Relaxed structures: Im-3m Ta(110) on Im-3m Fe(110)

9 cells of Ta(110) on 12 of Fe(110), with [1-11] along [2-21]; the film is strained by +0.1% and +0.1% in the plane and +0.0% along its normal. The learned potential PET-MAD placed the film on the substrate, for up to three pairs of terminations. DFT then relaxed up to 6 Å on each side of the interface, with the rest of the substrate held and the rest of the film rigid, and the same atoms of each slab alone.

The interface (Fe72Ta45), relaxed in r2SCAN+rVV10:
117
Lattice="-4.9449 6.9932 0 -4.9449 -6.9932 0 0 0 35.84" pbc="T T F"
Fe -4.121 -5.828 7.117
Fe -4.945 -3.497 7.117
Fe -2.472 -3.497 7.117
Fe -8.242 -1.165 7.117
Fe -5.769 -1.165 7.117
Fe -3.297 -1.165 7.117
Fe -0.824 -1.165 7.117
Fe -6.593 1.165 7.117
Fe -4.121 1.166 7.117
Fe -1.648 1.166 7.117
Fe -4.945 3.497 7.117
Fe -2.472 3.497 7.117
Fe -5.769 -4.662 9.135
Fe -3.297 -4.662 9.135
Fe -6.593 -2.331 9.135
Fe -4.121 -2.331 9.135
Fe -1.648 -2.331 9.135
Fe -7.417 0 9.135
Fe -4.945 0 9.135
Fe -2.472 0 9.135
Fe 0 0 9.135
Fe -5.769 2.331 9.135
Fe -3.297 2.331 9.135
Fe -4.121 4.662 9.135
Fe -4.121 -5.828 11.154
Fe -4.945 -3.497 11.154
Fe -2.472 -3.497 11.154
Fe -8.242 -1.165 11.154
Fe -5.769 -1.165 11.154
Fe -3.297 -1.165 11.154
Fe -0.824 -1.165 11.154
Fe -6.593 1.165 11.154
Fe -4.121 1.166 11.154
Fe -1.648 1.166 11.154
Fe -4.945 3.497 11.154
Fe -2.472 3.497 11.154
Fe -5.776 -4.66 13.182
Fe -3.303 -4.657 13.158
Fe -6.599 -2.338 13.174
Fe -4.121 -2.328 13.17
Fe -7.427 -0.006 13.156
Fe -4.944 -0.007 13.166
Fe -2.469 0.003 13.181
Fe -0.006 0.003 13.177
Fe -5.761 2.329 13.157
Fe -3.29 2.328 13.183
Fe -6.585 4.67 13.16
Fe -4.119 4.66 13.176
Fe -6.605 1.156 15.13
Fe -7.404 3.506 15.143
Fe -4.136 -5.803 15.175
Fe -4.962 -3.482 15.202
Fe -8.257 -1.166 15.181
Fe -5.786 -1.175 15.177
Fe -3.278 -1.165 15.195
Fe -4.108 1.142 15.198
Fe -1.645 1.17 15.229
Fe -4.934 3.479 15.169
Fe -2.487 3.489 15.225
Fe -5.753 5.833 15.198
Fe -3.248 -4.527 17.136
Fe -5.761 2.187 17.108
Fe -4.94 -6.882 17.225
Fe -6.658 -2.263 17.244
Fe -4.076 -2.287 17.185
Fe -5.025 -0.107 17.191
Fe -7.521 0.094 17.154
Fe -6.491 4.572 17.192
Fe -4.12 4.606 17.224
Fe -5.762 -4.553 17.289
Fe -2.434 -0.079 17.275
Fe -3.327 2.213 17.273
Ta -5.203 -2.807 19.471
Ta -2.583 -1.864 19.476
Ta -6.814 -0.456 19.474
Ta -4.144 0.532 19.469
Ta -1.438 1.156 19.475
Ta -8.569 1.787 19.463
Ta -5.786 2.878 19.452
Ta -2.974 3.547 19.467
Ta -4.731 5.821 19.453
Ta -5.797 -4.284 21.809
Ta -3.062 -3.499 21.774
Ta -7.435 -1.942 21.802
Ta -4.694 -1.147 21.792
Ta -1.956 -0.367 21.809
Ta -9.098 0.378 21.793
Ta -6.336 1.191 21.76
Ta -3.59 1.978 21.803
Ta -5.247 4.299 21.789
Ta -3.599 -5.04 24.082
Ta -5.247 -2.709 24.082
Ta -2.5 -1.932 24.082
Ta -6.896 -0.378 24.082
Ta -4.148 0.399 24.082
Ta -1.401 1.176 24.082
Ta -5.797 2.73 24.082
Ta -3.049 3.507 24.082
Ta -4.698 5.838 24.082
Ta -5.796 -4.264 26.445
Ta -3.049 -3.487 26.445
Ta -7.444 -1.933 26.445
Ta -4.697 -1.156 26.445
Ta -1.95 -0.379 26.445
Ta -9.093 0.398 26.445
Ta -6.346 1.175 26.445
Ta -3.598 1.952 26.445
Ta -5.247 4.283 26.445
Ta -3.597 -5.043 28.648
Ta -5.245 -2.712 28.648
Ta -2.498 -1.935 28.648
Ta -6.893 -0.381 28.648
Ta -4.146 0.396 28.648
Ta -1.399 1.173 28.648
Ta -5.794 2.727 28.648
Ta -3.047 3.504 28.648
Ta -4.696 5.835 28.648

The strained slab of Im-3m Ta(110) alone (Ta45), relaxed in r2SCAN+rVV10:
45
Lattice="-4.9449 6.9932 0 -4.9449 -6.9932 0 0 0 22.4" pbc="T T F"
Ta -3.592 -5.044 6.648
Ta -5.24 -2.713 6.648
Ta -2.493 -1.936 6.648
Ta -6.889 -0.382 6.648
Ta -4.142 0.395 6.648
Ta -1.395 1.172 6.648
Ta -5.79 2.726 6.648
Ta -3.043 3.503 6.648
Ta -4.691 5.834 6.648
Ta -5.79 -4.267 8.897
Ta -3.043 -3.49 8.897
Ta -7.439 -1.936 8.897
Ta -4.692 -1.159 8.897
Ta -1.944 -0.382 8.897
Ta -9.087 0.395 8.897
Ta -6.34 1.172 8.897
Ta -3.593 1.949 8.897
Ta -5.241 4.28 8.897
Ta -3.593 -5.044 11.202
Ta -5.241 -2.713 11.202
Ta -2.494 -1.936 11.202
Ta -6.889 -0.382 11.202
Ta -4.142 0.395 11.202
Ta -1.395 1.172 11.202
Ta -5.79 2.726 11.202
Ta -3.043 3.503 11.202
Ta -4.691 5.834 11.202
Ta -5.79 -4.268 13.564
Ta -3.043 -3.491 13.564
Ta -7.438 -1.937 13.564
Ta -4.691 -1.16 13.564
Ta -1.944 -0.382 13.564
Ta -9.086 0.395 13.564
Ta -6.339 1.171 13.564
Ta -3.592 1.949 13.564
Ta -5.24 4.28 13.564
Ta -3.591 -5.046 15.767
Ta -5.239 -2.715 15.767
Ta -2.492 -1.938 15.767
Ta -6.887 -0.384 15.767
Ta -4.14 0.393 15.767
Ta -1.393 1.17 15.767
Ta -5.788 2.724 15.767
Ta -3.041 3.501 15.767
Ta -4.689 5.832 15.767
